Relaxed structures: CuSn with Zn on 2 of 10 Cu sites

The cell and atoms relaxed within their starting symmetry. The learned potential PET-MAD chose the sites of any additives.

The crystal (Cu8Sn10Zn2), relaxed in r2SCAN:
{"group": "P-1", "cell": {"a": 6.553, "b": 7.267, "c": 8.836, "alpha": 65.92, "beta": 88.65, "gamma": 90.0}, "sites": [["Cu", "1a", 0, 0, 0], ["Cu", "1e", 0.5, 0.5, 0], ["Cu", "2i", 0.1955, 0.3946, 0.2], ["Cu", "2i", 0.3022, 0.0998, 0.7991], ["Cu", "2i", 0.3927, 0.7978, 0.3998], ["Sn", "2i", 0.0519, 0.6934, 0.2871], ["Sn", "2i", 0.1524, 0.7159, 0.91], ["Sn", "2i", 0.2689, 0.0902, 0.4978], ["Sn", "2i", 0.3496, 0.1157, 0.0997], ["Sn", "2i", 0.4635, 0.4795, 0.7016], ["Zn", "2i", 0.0997, 0.7006, 0.6002]]}
